Relaxed structures from a DFT study of Ga on Al's site in Al7BN8 (Cm)

They can include metastable forms and reference structures, such as a clean host or a free molecule. Learned potentials proposed many of the starting structures, and made any amorphous part.

A periodic cell (Al104B15GaN120, charge -2), relaxed in r2SCAN:
240
Lattice="9.7746 -9.1373 5.2844 -9.7746 -9.1373 -5.2844 4.8652 -9.1373 -10.5552" pbc="T T T"
Al 0.056 -19.764 -13.136
N -1.863 -19.658 -13.091
Al 0.064 -16.754 -13.138
Al -4.847 -16.736 -13.147
Al 0.055 -13.696 -13.144
N -1.849 -16.879 -13.042
N 0.776 -21.27 -12.275
B -2.439 -18.274 -12.284
N 0.648 -18.253 -12.266
N -4.245 -15.224 -12.289
Al -2.405 -15.221 -12.276
N 0.813 -15.222 -12.297
N -1.918 -18.276 -10.692
N 2.983 -15.224 -10.675
N -1.919 -12.175 -10.701
N 3.115 -24.357 -10.604
N 2.962 -21.268 -10.625
Al -0.016 -18.262 -10.553
Al -4.905 -15.223 -10.572
N -1.764 -15.22 -10.556
Al -0.019 -12.188 -10.555
Al 0.116 -21.301 -10.529
N 3.129 -18.251 -10.523
Al 0.116 -15.223 -10.538
N 3.127 -12.197 -10.525
Al 2.489 -22.872 -9.688
N -4.289 -16.724 -9.663
Al -2.406 -16.721 -9.677
N -4.29 -13.723 -9.662
Al -2.407 -13.724 -9.675
N 5.42 -25.908 -9.642
N 5.484 -22.814 -9.644
N 0.596 -19.751 -9.624
N 5.496 -19.818 -9.644
Al 2.481 -19.738 -9.625
N 0.608 -16.765 -9.636
Al 2.487 -16.767 -9.635
N 5.506 -16.722 -9.634
N 0.608 -13.683 -9.635
Al 2.488 -13.681 -9.635
N 5.506 -13.728 -9.634
N 0.592 -10.698 -9.625
Al 2.477 -10.712 -9.626
N 5.497 -10.631 -9.645
Al 4.942 -22.85 -7.873
Al 4.956 -19.776 -7.867
Al 9.828 -19.822 -7.852
Al 4.961 -16.755 -7.856
Al 0.059 -16.726 -7.852
N -1.855 -16.647 -7.87
N -1.854 -13.799 -7.87
Al -4.822 -13.686 -7.878
Al 0.06 -13.722 -7.851
Al 4.961 -13.693 -7.856
Al -4.816 -10.669 -7.86
Al 4.957 -10.67 -7.866
N 3.027 -22.967 -7.815
N 7.912 -22.718 -7.814
N 7.91 -19.927 -7.806
Al 0.063 -19.793 -7.849
N 3.038 -19.654 -7.789
N 3.041 -16.864 -7.794
N 7.935 -16.624 -7.794
N 7.935 -13.823 -7.795
N 3.041 -13.584 -7.794
N -6.733 -10.781 -7.815
N 3.037 -10.793 -7.791
Al 0.062 -10.655 -7.849
N -1.852 -10.539 -7.792
N 3.018 -7.48 -7.808
N -4.095 -15.224 -7.072
B -2.438 -15.223 -7.071
N 0.656 -21.314 -6.998
Al 2.496 -21.314 -6.994
N 5.695 -21.315 -7.023
B 7.329 -21.308 -7.008
N 10.416 -21.336 -6.985
N 0.822 -18.266 -7.013
B 2.455 -18.266 -6.988
N 5.55 -18.27 -6.995
Al 7.395 -18.27 -6.98
N 10.548 -18.316 -6.993
N 0.642 -15.224 -6.968
Al 2.48 -15.224 -6.965
N 5.714 -15.224 -7.012
B 7.354 -15.224 -6.999
N 10.456 -15.224 -7.008
B -7.313 -12.177 -7.008
N -4.229 -12.182 -7.005
Al -2.385 -12.205 -6.966
N 0.822 -12.182 -7.013
B 2.456 -12.181 -6.988
N 5.55 -12.178 -6.996
Al 7.395 -12.177 -6.982
N -4.053 -9.134 -7.025
B -2.428 -9.144 -6.999
N 0.653 -9.135 -6.998
Al 2.492 -9.136 -6.992
N 5.694 -9.131 -7.023
N -1.945 -15.224 -5.621
N 2.995 -18.269 -5.4
N 7.882 -15.224 -5.403
N -6.772 -12.186 -5.411
N 2.995 -12.178 -5.401
N -1.905 -9.141 -5.403
N 2.97 -6.086 -5.404
N 3.129 -21.316 -5.264
Al 5.005 -21.31 -5.266
Al 0.114 -18.263 -5.254
Al 4.89 -18.267 -5.277
N 12.728 -18.32 -5.343
N 3.148 -15.224 -5.252
Al 5.019 -15.224 -5.255
Al 9.794 -15.224 -5.302
Al -4.86 -12.194 -5.274
Al 0.116 -12.186 -5.254
Al 4.889 -12.181 -5.278
N -6.61 -9.169 -5.298
Al -4.738 -9.14 -5.267
Al -0.009 -9.138 -5.281
N 3.128 -9.134 -5.262
Al 5.005 -9.138 -5.266
Al 0.128 -6.086 -5.261
N 8.013 -18.277 -5.245
Al 9.893 -18.283 -5.245
Al -0.079 -15.225 -5.219
N -1.754 -12.22 -5.237
N 8.012 -12.17 -5.246
N 0.614 -19.82 -4.365
Al 2.492 -19.819 -4.373
N 5.497 -19.77 -4.357
Al 7.378 -19.767 -4.357
N 5.515 -16.771 -4.357
Al 7.396 -16.775 -4.366
N 0.633 -16.742 -4.37
Al 2.491 -16.713 -4.363
N 10.382 -16.724 -4.362
Al 12.269 -16.711 -4.405
N -4.248 -13.684 -4.363
N 0.633 -13.707 -4.371
Al 2.491 -13.734 -4.367
N 5.516 -13.677 -4.358
Al 7.396 -13.673 -4.367
N 10.379 -13.723 -4.362
N -4.263 -10.681 -4.358
Al -2.379 -10.717 -4.354
N 5.495 -10.678 -4.356
Al 7.377 -10.682 -4.353
Al -7.263 -10.634 -4.385
N 0.614 -10.629 -4.364
Al 2.492 -10.63 -4.37
Ga -7.282 -7.637 -4.381
N -4.263 -7.586 -4.362
Al -2.381 -7.583 -4.368
N 0.609 -7.635 -4.362
Al 2.491 -7.644 -4.372
N 0.61 -4.538 -4.362
Al 2.491 -4.529 -4.372
Al -2.321 -16.642 -4.287
Al -2.32 -13.806 -4.288
Al 9.854 -16.759 -2.584
Al -0.024 -16.698 -2.612
Al 4.968 -16.735 -2.58
Al -0.024 -13.752 -2.615
Al -4.762 -13.705 -2.583
Al 4.968 -13.712 -2.582
Al 9.851 -13.688 -2.584
Al 0.07 -10.677 -2.582
Al 4.957 -10.641 -2.575
Al 0.084 -7.601 -2.578
Al 4.953 -7.624 -2.595
Al 0.084 -4.574 -2.578
N 7.938 -16.871 -2.52
N 3.062 -16.624 -2.528
N 3.062 -13.82 -2.534
N 7.936 -13.575 -2.52
N 7.922 -10.772 -2.506
N -1.836 -10.7 -2.519
N 3.04 -10.534 -2.525
N 3.037 -7.737 -2.533
N -1.835 -7.466 -2.521
N -1.835 -4.707 -2.521
N 3.037 -4.439 -2.534
N -1.901 -13.352 -2.415
Al -2.298 -15.223 -1.899
Al 2.483 -18.259 -1.726
N 0.647 -18.246 -1.736
N 0.868 -15.224 -1.725
B 2.458 -15.217 -1.728
N 5.563 -15.223 -1.718
Al 7.401 -15.223 -1.705
N 10.59 -15.222 -1.733
B 12.221 -15.225 -1.724
N 0.647 -12.206 -1.737
Al 2.484 -12.193 -1.718
N 5.716 -12.176 -1.738
B 7.345 -12.165 -1.711
B -2.43 -12.119 -1.697
Al -2.375 -9.102 -1.698
N 0.833 -9.136 -1.736
B 2.461 -9.137 -1.722
N 5.545 -9.129 -1.72
Al 7.389 -9.104 -1.683
B -2.411 -6.086 -1.731
N 0.674 -6.088 -1.716
Al 2.519 -6.088 -1.704
Al -2.379 -3.074 -1.699
N 0.833 -3.04 -1.737
N 3.018 -15.182 -0.147
N 7.871 -12.169 -0.119
N 3 -9.13 -0.126
Al 0.115 -15.218 -0.007
Al 4.903 -15.221 -0.001
N 8.027 -15.223 0.027
Al -0.007 -12.178 -0.018
N 3.144 -12.174 0.008
Al 5.023 -12.173 0.019
Al 9.767 -12.173 0.003
Al 0.142 -9.13 0.022
Al 4.913 -9.118 0.01
N 8.018 -9.09 0.048
Al 0.018 -6.087 0.004
N 3.163 -6.089 0.016
Al 5.063 -6.087 0.01
Al 0.142 -3.045 0.021
Al 2.498 -13.662 0.896
N 5.515 -13.722 0.922
Al 7.394 -13.725 0.916
Al 2.511 -10.684 0.9
N 5.505 -10.632 0.925
Al 7.391 -10.595 0.929
Al 2.531 -7.575 0.914
N 5.526 -7.629 0.921
Al 2.531 -4.601 0.913
Al 9.842 -10.637 2.701
Al 5.012 -7.606 2.701
N 7.934 -10.612 2.764
N 7.872 -7.958 2.871
B 7.34 -9.193 3.587
Al 9.756 -9.141 5.263

A periodic cell (Al104B15GaN120, charge -1, atomic moments summing to 0.3 μB), relaxed in r2SCAN:
240
Lattice="9.7746 -9.1373 5.2844 -9.7746 -9.1373 -5.2844 4.8652 -9.1373 -10.5552" pbc="T T T"
Al 0.056 -22.852 -13.138
Al 0.059 -19.785 -13.137
N -1.858 -19.665 -13.079
Al 0.067 -16.761 -13.13
Al -4.84 -16.74 -13.13
Al 0.058 -13.695 -13.136
N -1.842 -16.889 -13.02
N 0.81 -21.319 -12.293
B -2.435 -18.275 -12.269
N 0.653 -18.277 -12.27
N -4.235 -15.228 -12.278
Al -2.393 -15.224 -12.261
N 0.813 -15.226 -12.29
N 2.97 -21.317 -10.681
N -1.91 -18.276 -10.674
N 2.972 -15.227 -10.68
N -1.912 -12.181 -10.684
Al -0.011 -18.274 -10.553
Al -4.895 -15.226 -10.558
Al -0.014 -12.181 -10.556
Al 4.858 -9.143 -10.556
N 3.114 -24.359 -10.536
Al 0.118 -21.317 -10.536
N 3.127 -18.272 -10.532
N -1.758 -15.224 -10.531
Al 0.12 -15.226 -10.533
N 3.125 -12.181 -10.534
N 5.423 -25.911 -9.632
Al 2.483 -22.866 -9.643
N 5.486 -22.817 -9.634
N 0.606 -19.773 -9.634
Al 2.488 -19.767 -9.643
N 5.487 -19.82 -9.633
N 0.606 -16.774 -9.636
Al 2.488 -16.777 -9.642
N -4.277 -16.725 -9.639
Al -2.395 -16.721 -9.643
N 5.489 -16.725 -9.633
N -4.277 -13.727 -9.638
Al -2.395 -13.73 -9.642
N 0.606 -13.679 -9.634
Al 2.488 -13.676 -9.643
N 5.488 -13.728 -9.634
N 0.603 -10.683 -9.636
Al 2.484 -10.687 -9.643
N 5.489 -10.633 -9.633
Al 4.949 -22.852 -7.856
Al 0.066 -19.806 -7.856
Al 4.948 -19.785 -7.855
Al 9.829 -19.806 -7.854
Al 4.949 -16.759 -7.855
Al 0.066 -16.739 -7.858
Al 9.829 -16.74 -7.854
Al -4.817 -13.693 -7.861
Al 0.067 -13.714 -7.856
Al 4.949 -13.693 -7.855
Al -4.816 -10.668 -7.861
Al 4.948 -10.666 -7.855
Al 0.065 -10.648 -7.858
N 3.032 -22.97 -7.799
N 7.917 -22.714 -7.796
N 7.914 -19.924 -7.796
N 3.033 -19.667 -7.798
N 3.033 -16.878 -7.798
N -1.849 -16.62 -7.8
N 7.914 -16.62 -7.796
N -1.849 -13.831 -7.799
N 7.915 -13.831 -7.796
N 3.033 -13.575 -7.799
N -6.731 -10.79 -7.809
N 3.031 -10.785 -7.8
N -1.85 -10.529 -7.801
N 3.023 -7.483 -7.793
N 0.656 -21.318 -6.994
Al 2.498 -21.319 -6.986
N 5.701 -21.319 -7.012
B 7.331 -21.318 -6.994
N 10.422 -21.318 -6.989
N 0.82 -18.272 -7.014
B 2.45 -18.272 -6.998
N 5.539 -18.272 -6.992
Al 7.381 -18.272 -6.983
N 10.581 -18.273 -7.011
N -4.063 -15.226 -7.017
B -2.433 -15.226 -6.999
N 0.656 -15.227 -6.993
Al 2.499 -15.226 -6.987
N 5.703 -15.226 -7.012
B 7.333 -15.226 -6.995
N 10.421 -15.227 -6.991
B -7.315 -12.183 -7.004
N -4.226 -12.18 -6.997
Al -2.383 -12.18 -6.988
N 0.82 -12.18 -7.015
B 2.45 -12.18 -6.999
N 5.539 -12.18 -6.993
Al 7.381 -12.179 -6.983
N -4.06 -9.134 -7.019
B -2.431 -9.134 -7.002
N 0.654 -9.136 -6.994
Al 2.495 -9.137 -6.984
N 5.699 -9.134 -7.01
N 2.98 -18.272 -5.403
N 12.737 -18.276 -5.4
N -1.903 -15.227 -5.404
N 7.863 -15.227 -5.4
N -6.785 -12.186 -5.409
N 2.981 -12.179 -5.405
N -1.903 -9.134 -5.405
N 2.98 -6.088 -5.402
N 3.134 -21.319 -5.257
Al 5.011 -21.318 -5.254
Al 0.128 -18.273 -5.257
Al 4.879 -18.272 -5.274
N 8.016 -18.272 -5.253
Al 9.894 -18.272 -5.252
Al -0.005 -15.226 -5.275
N 3.133 -15.226 -5.256
Al 5.011 -15.226 -5.255
Al 9.762 -15.227 -5.272
Al -4.886 -12.181 -5.279
N -1.747 -12.181 -5.258
Al 0.13 -12.18 -5.258
Al 4.879 -12.18 -5.274
N 8.015 -12.18 -5.252
N -6.611 -9.171 -5.283
Al -4.74 -9.138 -5.259
Al -0.005 -9.135 -5.276
N 3.133 -9.134 -5.254
Al 5.011 -9.135 -5.253
Al 0.128 -6.089 -5.256
N 0.614 -19.82 -4.357
Al 2.497 -19.824 -4.366
N 5.498 -19.771 -4.355
Al 7.38 -19.767 -4.361
Al -2.387 -16.778 -4.367
N 5.497 -16.773 -4.355
Al 7.38 -16.777 -4.361
N 0.613 -16.726 -4.356
Al 2.496 -16.72 -4.365
N 10.38 -16.725 -4.352
Al 12.264 -16.722 -4.359
N -4.269 -13.68 -4.36
Al -2.387 -13.675 -4.368
N 0.614 -13.727 -4.358
Al 2.496 -13.729 -4.368
N 5.498 -13.679 -4.355
Al 7.38 -13.676 -4.361
N 10.376 -13.727 -4.351
N -4.262 -10.686 -4.358
Al -2.382 -10.687 -4.365
N 5.496 -10.682 -4.353
Al 7.379 -10.688 -4.356
Al -7.269 -10.637 -4.37
N 0.615 -10.634 -4.357
Al 2.497 -10.63 -4.364
Ga -7.273 -7.632 -4.359
N -4.269 -7.588 -4.356
Al -2.386 -7.583 -4.366
N 0.614 -7.636 -4.356
Al 2.497 -7.639 -4.364
N 0.614 -4.542 -4.356
Al 2.497 -4.538 -4.364
Al 0.073 -16.76 -2.578
Al 9.842 -16.759 -2.574
Al 4.957 -16.738 -2.576
Al 0.073 -13.693 -2.58
Al 4.957 -13.713 -2.577
Al 9.839 -13.693 -2.573
Al 0.076 -10.668 -2.578
Al 4.957 -10.647 -2.576
Al 0.075 -7.602 -2.579
Al 4.957 -7.621 -2.577
Al 0.075 -4.577 -2.579
N -1.843 -16.878 -2.522
N 7.927 -16.877 -2.517
N 3.039 -16.621 -2.52
N 3.041 -13.825 -2.528
N -1.842 -13.575 -2.524
N 7.925 -13.575 -2.517
N -1.838 -10.787 -2.521
N 7.924 -10.787 -2.514
N 3.041 -10.527 -2.52
N 3.042 -7.74 -2.52
N -1.841 -7.484 -2.52
N -1.839 -4.695 -2.521
N 3.042 -4.441 -2.52
N 0.665 -18.275 -1.715
Al 2.507 -18.277 -1.715
Al -2.377 -15.225 -1.712
N 0.826 -15.225 -1.737
B 2.458 -15.22 -1.727
N 5.552 -15.226 -1.714
Al 7.393 -15.226 -1.704
N 10.592 -15.225 -1.728
B 12.221 -15.226 -1.712
B -2.425 -12.181 -1.721
N 0.665 -12.181 -1.716
Al 2.508 -12.178 -1.708
N 5.711 -12.18 -1.732
B 7.341 -12.181 -1.715
Al -2.372 -9.137 -1.708
N 0.828 -9.134 -1.735
B 2.459 -9.134 -1.719
N 5.548 -9.134 -1.714
Al 7.39 -9.134 -1.704
B -2.423 -6.088 -1.72
N 0.665 -6.09 -1.714
Al 2.508 -6.09 -1.706
Al -2.375 -3.044 -1.71
N 0.829 -3.045 -1.735
N 3.002 -15.183 -0.159
N 7.872 -12.181 -0.12
N 2.988 -9.134 -0.124
Al 0.123 -15.219 0.018
Al 4.893 -15.223 0.006
N 8.026 -15.226 0.028
Al 0.004 -12.18 0.002
N 3.143 -12.174 0.024
Al 5.02 -12.18 0.025
Al 9.77 -12.181 0.008
Al 0.138 -9.135 0.023
Al 4.887 -9.134 0.004
N 8.025 -9.135 0.027
Al 0.005 -6.09 0.004
N 3.142 -6.09 0.025
Al 5.02 -6.089 0.024
Al 0.137 -3.043 0.022
Al 2.504 -13.668 0.914
N 5.508 -13.725 0.927
Al 7.389 -13.731 0.919
Al 2.505 -10.682 0.915
N 5.506 -10.632 0.925
Al 7.387 -10.63 0.917
Al 2.505 -7.585 0.915
N 5.505 -7.636 0.924
Al 2.505 -4.595 0.915
Al 9.849 -10.651 2.706
N 7.933 -10.53 2.761
B 7.346 -9.137 3.562

A periodic cell (Al104B15GaN120, charge +1, atomic moments summing to 0.7 μB), relaxed in r2SCAN:
240
Lattice="9.7746 -9.1373 5.2844 -9.7746 -9.1373 -5.2844 4.8652 -9.1373 -10.5552" pbc="T T T"
N -1.645 -16.395 -13.305
Al 0.068 -22.859 -13.137
Al 0.067 -19.78 -13.122
Al -4.802 -16.748 -13.123
Al 0.073 -13.668 -13.14
N -1.891 -19.691 -13.011
N 0.802 -21.315 -12.289
N 0.628 -18.242 -12.292
N -4.223 -15.229 -12.271
N 0.857 -15.18 -12.281
Al -2.398 -15.072 -12.246
B -2.581 -18.705 -12.045
N 2.967 -21.321 -10.675
N -1.939 -18.343 -10.697
N 2.978 -15.223 -10.67
N -1.915 -12.175 -10.682
Al -0.011 -18.283 -10.571
Al -4.897 -15.224 -10.554
Al -0.014 -12.177 -10.557
N 3.119 -24.364 -10.532
Al 0.12 -21.329 -10.528
N 3.115 -18.272 -10.536
N -1.756 -15.228 -10.539
Al 0.126 -15.221 -10.54
N 3.129 -12.179 -10.532
Al -2.412 -16.719 -9.66
N 5.443 -25.915 -9.627
Al 2.484 -22.875 -9.641
N 5.495 -22.817 -9.633
N 0.598 -19.771 -9.642
Al 2.485 -19.766 -9.645
N 5.484 -19.818 -9.635
N 0.586 -16.784 -9.649
Al 2.48 -16.781 -9.647
N -4.283 -16.731 -9.643
N 5.486 -16.728 -9.634
N -4.273 -13.729 -9.639
Al -2.392 -13.73 -9.635
N 0.602 -13.677 -9.636
Al 2.485 -13.668 -9.644
N 5.488 -13.73 -9.63
N 0.602 -10.683 -9.636
Al 2.476 -10.692 -9.648
N 5.484 -10.633 -9.627
Al 4.948 -22.851 -7.858
Al 0.078 -19.811 -7.854
Al 4.946 -19.781 -7.857
Al 9.836 -19.795 -7.851
Al 4.945 -16.765 -7.857
Al 0.063 -16.741 -7.862
Al 9.835 -16.737 -7.852
Al -4.813 -13.689 -7.859
Al 0.067 -13.718 -7.858
Al 4.94 -13.711 -7.856
Al -4.812 -10.67 -7.863
Al 4.916 -10.715 -7.869
Al 0.066 -10.65 -7.858
N 3.038 -22.973 -7.797
N 7.928 -22.627 -7.807
N 7.916 -19.896 -7.798
N 3.029 -19.672 -7.803
N 3.027 -16.878 -7.805
N -1.854 -16.634 -7.819
N 7.917 -16.625 -7.798
N 7.923 -13.85 -7.802
N -1.851 -13.832 -7.798
N 3.027 -13.581 -7.799
N -6.729 -10.788 -7.805
N 3.023 -10.788 -7.799
N -1.848 -10.535 -7.801
N 3.057 -7.503 -7.788
N 0.662 -21.322 -6.992
Al 2.502 -21.321 -6.981
N 5.701 -21.312 -7.014
B 7.333 -21.276 -6.999
N 10.429 -21.302 -6.985
N 0.815 -18.273 -7.018
B 2.446 -18.274 -7
N 5.535 -18.272 -6.992
Al 7.376 -18.262 -6.976
N 10.587 -18.266 -7.007
N -4.066 -15.227 -7.019
B -2.438 -15.229 -7.002
N 0.651 -15.232 -6.997
Al 2.491 -15.233 -6.985
N 5.702 -15.235 -7.012
B 7.333 -15.246 -6.996
N 10.423 -15.228 -6.985
Al 7.366 -12.267 -6.953
B -7.314 -12.179 -7
N -4.227 -12.179 -6.992
Al -2.386 -12.18 -6.983
N 0.813 -12.185 -7.013
B 2.439 -12.188 -6.995
N 5.532 -12.2 -6.987
N 5.735 -9.203 -6.975
N -4.056 -9.138 -7.024
B -2.428 -9.139 -7.003
N 0.655 -9.139 -6.993
Al 2.489 -9.142 -6.977
N 2.975 -18.274 -5.405
N 12.74 -18.275 -5.392
N -1.909 -15.23 -5.406
N 7.863 -15.237 -5.397
N -6.789 -12.177 -5.389
N 2.972 -12.182 -5.401
N -1.897 -9.147 -5.403
N 2.982 -6.094 -5.394
N 3.138 -21.319 -5.255
Al 5.014 -21.316 -5.255
Al 0.131 -18.272 -5.256
Al 4.874 -18.275 -5.276
N 8.018 -18.273 -5.252
Al -0.01 -15.231 -5.28
N 3.131 -15.229 -5.261
Al 5.008 -15.234 -5.256
Al 9.764 -15.234 -5.269
Al -4.889 -12.181 -5.277
N -1.755 -12.183 -5.256
Al 0.121 -12.184 -5.256
Al 4.867 -12.197 -5.27
N -6.603 -9.17 -5.271
Al -4.725 -9.133 -5.264
Al 0 -9.142 -5.276
N 3.125 -9.142 -5.25
Al 0.144 -6.086 -5.259
Al 9.895 -18.27 -5.25
N 8.014 -12.205 -5.239
Al 4.981 -9.149 -5.211
Ga -7.274 -7.588 -4.473
N 0.618 -19.821 -4.358
Al 2.499 -19.828 -4.368
N 5.499 -19.769 -4.356
Al 7.38 -19.761 -4.36
Al -2.388 -16.782 -4.366
N 5.499 -16.78 -4.359
Al 7.38 -16.787 -4.36
N 0.615 -16.724 -4.358
Al 2.497 -16.72 -4.369
Al 12.268 -16.721 -4.354
N -4.27 -13.678 -4.36
Al -2.388 -13.675 -4.368
N 0.607 -13.733 -4.361
Al 2.487 -13.737 -4.377
N 5.501 -13.687 -4.359
Al -2.39 -10.695 -4.364
Al -7.286 -10.626 -4.364
N 0.607 -10.639 -4.353
Al 2.482 -10.633 -4.362
N -4.21 -7.576 -4.408
Al -2.341 -7.577 -4.391
N 0.611 -7.639 -4.357
Al 2.489 -7.646 -4.362
N 0.625 -4.539 -4.357
Al 2.503 -4.532 -4.362
N 10.388 -16.726 -4.347
Al 7.38 -13.698 -4.349
N 10.38 -13.735 -4.348
Al 7.367 -10.753 -4.303
N -4.281 -10.683 -4.345
N 5.491 -10.7 -4.342
Al 0.081 -16.76 -2.579
Al 9.845 -16.765 -2.572
Al 4.964 -16.739 -2.582
Al 0.072 -13.691 -2.582
Al 4.96 -13.713 -2.584
Al 9.849 -13.697 -2.569
Al 0.071 -10.667 -2.574
Al 4.951 -10.652 -2.561
Al 0.079 -7.6 -2.577
Al 4.959 -7.624 -2.572
Al -4.658 -7.548 -2.622
Al 0.091 -4.573 -2.579
N -1.837 -16.873 -2.521
N 7.931 -16.879 -2.517
N 3.046 -16.625 -2.526
N 3.042 -13.813 -2.543
N -1.846 -13.576 -2.521
N 7.932 -13.58 -2.512
N -1.851 -10.781 -2.519
N 7.933 -10.788 -2.498
N 3.039 -10.529 -2.523
N 3.043 -7.735 -2.522
N -1.842 -7.48 -2.524
N -1.82 -4.68 -2.521
N 3.046 -4.439 -2.516
N 0.672 -18.271 -1.71
Al 2.512 -18.277 -1.714
Al -2.378 -15.228 -1.705
N 0.827 -15.223 -1.738
B 2.464 -15.197 -1.745
N 5.561 -15.223 -1.732
Al 7.399 -15.229 -1.702
N 10.606 -15.232 -1.732
B 12.232 -15.232 -1.707
B -2.427 -12.183 -1.717
N 0.66 -12.18 -1.715
Al 2.501 -12.175 -1.708
N 5.715 -12.185 -1.73
B 7.346 -12.188 -1.701
Al -2.377 -9.13 -1.708
N 0.826 -9.134 -1.736
B 2.458 -9.132 -1.718
N 5.546 -9.137 -1.712
Al 7.387 -9.134 -1.693
B -2.398 -6.059 -1.711
N 0.667 -6.089 -1.714
Al 2.507 -6.088 -1.701
Al -2.37 -3.034 -1.705
N 0.834 -3.039 -1.733
N 3.018 -15.143 -0.206
N 7.874 -12.181 -0.111
N 2.987 -9.129 -0.123
Al 0.122 -15.216 0.017
Al 4.915 -15.214 -0.017
N 8.045 -15.214 0.019
Al 0.003 -12.179 0.002
N 3.148 -12.159 0.014
Al 5.025 -12.174 0.027
Al 9.774 -12.181 0.009
Al 0.132 -9.135 0.019
Al 4.887 -9.133 0.006
N 8.028 -9.133 0.028
Al 0.009 -6.092 0.003
N 3.145 -6.091 0.023
Al 5.022 -6.09 0.026
Al 0.139 -3.048 0.02
N 5.513 -13.725 0.924
Al 7.398 -13.733 0.921
Al 2.509 -13.641 0.901
Al 2.501 -10.677 0.91
N 5.508 -10.627 0.926
Al 7.39 -10.623 0.919
Al 2.502 -7.58 0.912
N 5.506 -7.637 0.925
Al 2.503 -4.606 0.91
Al 9.856 -10.643 2.705
N 7.939 -10.526 2.763
B 7.35 -9.132 3.563
Al 9.767 -9.144 5.279
